Relaxed surfaces of Pt2AlIn3 (Ibam)

Miller indices refer to the conventional cell with roughly a = 12.6 Å, b = 6.3 Å, c = 6.2 Å. A slab's termination, or an adsorbate's site, needn't be the most stable one. Unless it was free, the lattice is the bulk crystal's, which may come from another functional.

A (211) slab (6 Al, 18 In and 12 Pt atoms), relaxed in r2SCAN:
36
Lattice="7.7028 0 0 0.022 8.876 0 0 0 23.438" pbc="T T F"
In 4.444 1.088 7.235
In 0.652 3.322 7.227
In 4.515 5.562 7.227
Al 0.651 7.776 7.639
Pt 1.767 1.029 8.123
Pt 1.889 5.636 8.071
Pt 5.929 7.854 8.126
Pt 5.818 3.216 8.259
Al 7.047 1.118 8.98
In 3.196 3.324 8.965
In 7.043 5.506 8.998
In 3.269 7.77 9.029
In 1.961 1.104 10.832
Al 5.797 3.31 10.804
In 1.924 5.541 10.834
In 5.803 7.75 10.837
Pt 7.032 1.195 11.531
Pt 3.408 3.428 11.705
Pt 6.905 5.423 11.733
Pt 3.282 7.655 11.907
In 4.511 1.1 12.601
In 0.687 3.31 12.604
Al 4.517 5.541 12.634
In 0.65 7.746 12.606
In 7.044 1.08 14.409
In 3.27 3.345 14.44
In 7.117 5.527 14.473
Al 3.267 7.732 14.458
Pt 4.496 5.635 15.179
Pt 4.385 0.997 15.311
Pt 0.843 7.822 15.315
Pt 0.721 3.215 15.367
Al 1.96 1.075 15.799
In 5.799 3.288 16.211
In 1.959 5.529 16.211
In 5.869 7.763 16.203

A (201) slab (10 Al, 30 In and 20 Pt atoms), relaxed in r2SCAN:
60
Lattice="6.2898 0 0 0 17.7606 0 0 0 23.399" pbc="T T F"
In 3.143 3.294 7.145
In 3.07 7.711 7.12
In 0.002 12.174 7.145
In 0.075 16.591 7.12
In 0.012 3.275 7.157
In 3.133 12.155 7.157
Pt 4.683 0.981 7.327
Pt 4.752 9.861 7.327
Pt 4.828 5.562 7.448
Pt 4.606 14.442 7.448
Al 6.014 7.721 7.601
Al 3.421 16.601 7.601
Pt 1.431 7.659 9.364
Pt 1.714 16.539 9.364
In 0.029 1.046 9.488
In 3.132 1.155 9.515
In 3.105 5.521 9.5
Al 6.272 5.488 9.498
In 3.116 9.926 9.488
In 0.013 10.035 9.515
In 0.04 14.402 9.5
Al 3.163 14.368 9.498
Pt 1.409 3.391 9.573
Pt 1.736 12.272 9.573
Pt 4.852 5.443 11.609
Pt 4.583 14.323 11.609
In 3.143 3.313 11.7
Al 6.28 3.313 11.7
In 3.147 7.735 11.698
In 6.288 7.77 11.701
In 0.002 12.193 11.7
Al 3.155 12.193 11.7
In 6.288 16.616 11.698
In 3.147 16.651 11.701
Pt 4.852 1.182 11.79
Pt 4.583 10.063 11.79
Pt 1.409 3.234 13.826
Pt 1.736 12.114 13.826
In 3.105 1.104 13.899
Al 6.272 1.137 13.901
In 3.132 5.471 13.884
In 0.029 5.58 13.911
In 0.04 9.984 13.899
Al 3.163 10.017 13.901
In 0.013 14.351 13.884
In 3.116 14.46 13.911
Pt 1.714 7.846 14.035
Pt 1.431 16.727 14.035
Al 3.421 7.785 15.798
Al 6.014 16.665 15.798
Pt 4.828 1.064 15.951
Pt 4.606 9.944 15.951
Pt 4.683 5.645 16.072
Pt 4.752 14.525 16.072
In 0.012 3.35 16.242
In 3.133 12.231 16.242
In 3.143 3.331 16.254
In 0.075 7.795 16.279
In 0.002 12.212 16.254
In 3.07 16.675 16.279

A (411) slab (8 Al, 24 In and 16 Pt atoms), relaxed in r2SCAN:
48
Lattice="8.8761 0 0 -4.4762 10.8821 0 0 0 25.936" pbc="T T F"
In 3.355 7.244 8.478
In 5.559 0.859 8.603
In -0.224 6.849 8.561
Pt -3.645 9.228 8.702
Pt 1.299 8.997 8.829
Al 1.067 0.786 8.969
In 3.36 4.528 9.599
In -1.154 9.872 9.572
Pt 3.229 1.777 9.683
In -1.215 4.429 9.717
Pt 7.823 1.694 9.786
Al 3.266 10.051 9.925
In 1.114 2.873 11.035
Pt 0.979 5.685 11.018
In 5.497 2.713 11.071
In 5.542 8.064 11.068
Al 1.144 8.2 11.165
Pt 5.624 5.383 11.315
Pt -1.017 8.946 12.21
In 3.327 0.869 12.276
Al -1.109 6.37 12.278
Pt 3.248 9.057 12.257
In 7.755 0.934 12.393
In 3.299 6.299 12.354
In -3.336 9.971 13.543
In 1.12 4.606 13.582
Pt 1.171 1.848 13.679
Pt 5.436 1.959 13.726
Al 5.528 4.535 13.658
In 1.092 10.036 13.66
Pt -1.205 5.522 14.621
Al 3.275 2.704 14.771
In -1.123 2.841 14.868
Pt 3.44 5.22 14.918
In 3.305 8.031 14.901
In -1.078 8.192 14.865
Al 1.153 0.854 16.011
In 5.634 6.476 16.219
Pt -3.404 9.211 16.15
In 1.059 6.376 16.337
Pt 1.19 9.127 16.253
In 5.573 1.033 16.364
Al 3.352 10.118 16.967
Pt 3.12 1.907 17.107
Pt 8.063 1.677 17.234
In -1.14 10.046 17.333
In 4.643 4.056 17.375
In 1.064 3.661 17.458

A (011) slab (6 Al, 18 In and 12 Pt atoms), relaxed in r2SCAN:
36
Lattice="7.7028 0 0 -2.5888 7.2547 0 0 0 25.6424" pbc="T T F"
In 4.577 0.859 7.078
In 4.455 6.357 7.146
In -0.687 4.566 7.196
Pt 1.966 0.084 7.33
Pt 4.369 3.632 7.459
Al 2.174 2.547 7.604
Pt 0.775 3.607 9.322
In 0.614 0.843 9.517
In 5.798 2.658 9.497
Al 3.228 4.525 9.507
In 0.628 6.331 9.527
Pt 3.241 7.063 9.598
Pt 4.42 3.742 11.618
In 4.454 0.899 11.713
In 1.887 2.713 11.689
In -0.655 4.489 11.692
Al 4.463 6.301 11.721
Pt -0.844 7.228 11.831
Pt 3.325 7.219 13.812
Al 0.607 0.891 13.922
In 0.616 6.294 13.929
In 5.725 2.703 13.951
Pt 0.65 3.45 14.024
In 3.183 4.479 13.953
Pt 1.829 0.13 16.045
In 4.442 0.862 16.115
Al 1.842 2.668 16.136
In -0.728 4.535 16.145
In 4.456 6.35 16.125
Pt 4.295 3.585 16.32
Al 2.896 4.645 18.038
Pt 0.701 3.561 18.183
Pt 3.104 7.108 18.312
In 5.757 2.627 18.446
In 0.615 0.836 18.496
In 0.493 6.334 18.564
